Relaxed structures: Pm-3m TmAu(110) on P-6m2 WC(11-20)

4 cells of TmAu(110) on 5 of WC(11-20), with [1-10] along [1-100]; the film is strained by +1.4% and +0.9% in the plane and −1.0% along its normal. The learned potential PET-MAD placed the film on the substrate, for up to three pairs of terminations. DFT then relaxed up to 6 Å on each side of the interface, with the rest of the substrate held and the rest of the film rigid, and the same atoms of each slab alone.

The interface (20 Au, 40 C, 20 Tm and 40 W atoms), relaxed in r2SCAN+rVV10:
120
Lattice="0 5.0315 0 -14.1644 0 0 0 0 35.84" pbc="T T F"
C -12.747 0.961 6.697
C -9.914 0.961 6.697
C -7.081 0.961 6.697
C -4.248 0.961 6.697
C -1.415 0.961 6.697
W -11.332 2.423 6.664
W -8.499 2.423 6.664
W -5.666 2.423 6.664
W -2.833 2.423 6.664
W 0 2.423 6.664
W -11.331 0.006 7.961
W -8.498 0.006 7.961
W -5.665 0.006 7.961
W -2.832 0.006 7.961
W 0.001 0.006 7.961
C -12.749 3.365 7.992
C -9.916 3.365 7.992
C -7.083 3.365 7.992
C -4.25 3.365 7.992
C -1.417 3.365 7.992
C -12.75 0.836 9.462
C -9.917 0.836 9.462
C -7.084 0.836 9.462
C -4.251 0.836 9.462
C -1.418 0.836 9.462
W -11.332 2.526 9.462
W -8.499 2.526 9.462
W -5.666 2.526 9.462
W -2.833 2.526 9.462
W 0 2.526 9.462
W -11.331 0 10.907
W -8.498 0 10.907
W -5.665 0 10.907
W -2.832 0 10.907
W 0.001 0 10.907
C -12.75 3.351 10.911
C -9.917 3.351 10.911
C -7.084 3.351 10.911
C -4.252 3.351 10.911
C -1.419 3.351 10.911
C -12.748 0.841 12.357
C -9.917 0.841 12.355
C -7.083 0.841 12.353
C -4.249 0.842 12.353
C -1.415 0.841 12.354
W -11.332 2.514 12.37
W -8.5 2.516 12.369
W -5.666 2.516 12.37
W -2.833 2.516 12.369
W 0 2.514 12.37
W -11.332 0 13.806
W -8.5 0.005 13.802
W -5.666 0.008 13.803
W -2.832 0.006 13.802
W 0.001 0.001 13.805
C -12.748 3.344 13.825
C -9.919 3.349 13.819
C -7.083 3.354 13.815
C -4.249 3.354 13.815
C -1.414 3.35 13.817
C -12.747 0.83 15.28
C -9.921 0.84 15.268
C -1.41 0.843 15.263
C -7.083 0.854 15.258
C -4.249 0.855 15.259
W -11.333 2.515 15.308
W -8.498 2.521 15.3
W -5.666 2.523 15.305
W -2.834 2.521 15.301
W 0.001 2.515 15.305
C -9.901 3.425 16.65
C -1.428 3.442 16.626
C -7.084 3.492 16.577
C -4.247 3.497 16.574
W -11.33 4.976 16.643
W -8.495 4.998 16.637
W -2.834 5.002 16.64
W -0.002 4.979 16.641
C -12.754 3.374 16.735
W -5.666 5.01 16.652
Tm -11.074 2.495 18.541
Tm -0.39 2.482 18.538
Tm -7.531 2.454 18.58
Tm -3.953 2.46 18.595
Au -12.784 0.153 19.119
Au -9.423 0.131 19.182
Au -2.083 0.143 19.214
Au -5.745 0.169 19.294
Au -12.817 2.608 21.191
Au -9.317 2.609 21.171
Au -5.749 2.6 21.219
Au -2.149 2.603 21.178
Tm -11.079 0.063 21.429
Tm -7.566 0.053 21.381
Tm -3.924 0.051 21.388
Tm -0.381 0.059 21.411
Au -12.819 0.062 23.772
Au -9.278 0.062 23.772
Au -5.737 0.062 23.772
Au -2.196 0.062 23.772
Tm -11.049 2.578 23.772
Tm -7.508 2.578 23.772
Tm -3.966 2.578 23.772
Tm -0.425 2.578 23.772
Tm -11.051 0.056 26.299
Tm -7.51 0.056 26.299
Tm -3.969 0.056 26.299
Tm -0.428 0.056 26.299
Au -12.822 2.571 26.46
Au -9.28 2.571 26.46
Au -5.739 2.571 26.46
Au -2.198 2.571 26.46
Au -12.824 0.06 28.656
Au -9.283 0.06 28.656
Au -5.742 0.06 28.656
Au -2.201 0.06 28.656
Tm -11.049 2.577 28.93
Tm -7.508 2.577 28.93
Tm -3.967 2.577 28.93
Tm -0.426 2.577 28.93

The strained slab of Pm-3m TmAu(110) alone (20 Au and 20 Tm atoms), relaxed in r2SCAN+rVV10:
40
Lattice="0 5.0315 0 -14.1644 0 0 0 0 24" pbc="T T F"
Tm -11.05 2.521 7.14
Tm -7.509 2.521 7.141
Tm -3.968 2.521 7.14
Tm -0.427 2.521 7.14
Au -12.821 0.004 7.314
Au -9.28 0.004 7.314
Au -5.739 0.004 7.314
Au -2.197 0.004 7.314
Au -12.821 2.519 9.526
Au -9.281 2.519 9.526
Au -5.739 2.518 9.526
Au -2.199 2.518 9.526
Tm -11.05 0.005 9.579
Tm -7.509 0.004 9.579
Tm -3.968 0.005 9.579
Tm -0.427 0.005 9.579
Au -12.819 0.007 11.989
Au -9.278 0.007 11.989
Au -5.737 0.007 11.989
Au -2.196 0.007 11.989
Tm -11.049 2.522 11.989
Tm -7.508 2.522 11.989
Tm -3.966 2.522 11.989
Tm -0.425 2.522 11.989
Tm -11.051 0 14.516
Tm -7.51 0 14.516
Tm -3.969 0 14.516
Tm -0.428 0 14.516
Au -12.822 2.515 14.677
Au -9.28 2.515 14.677
Au -5.739 2.515 14.677
Au -2.198 2.515 14.677
Au -12.824 0.004 16.872
Au -9.283 0.004 16.872
Au -5.742 0.004 16.872
Au -2.201 0.004 16.872
Tm -11.049 2.522 17.147
Tm -7.508 2.522 17.147
Tm -3.967 2.522 17.147
Tm -0.426 2.522 17.147
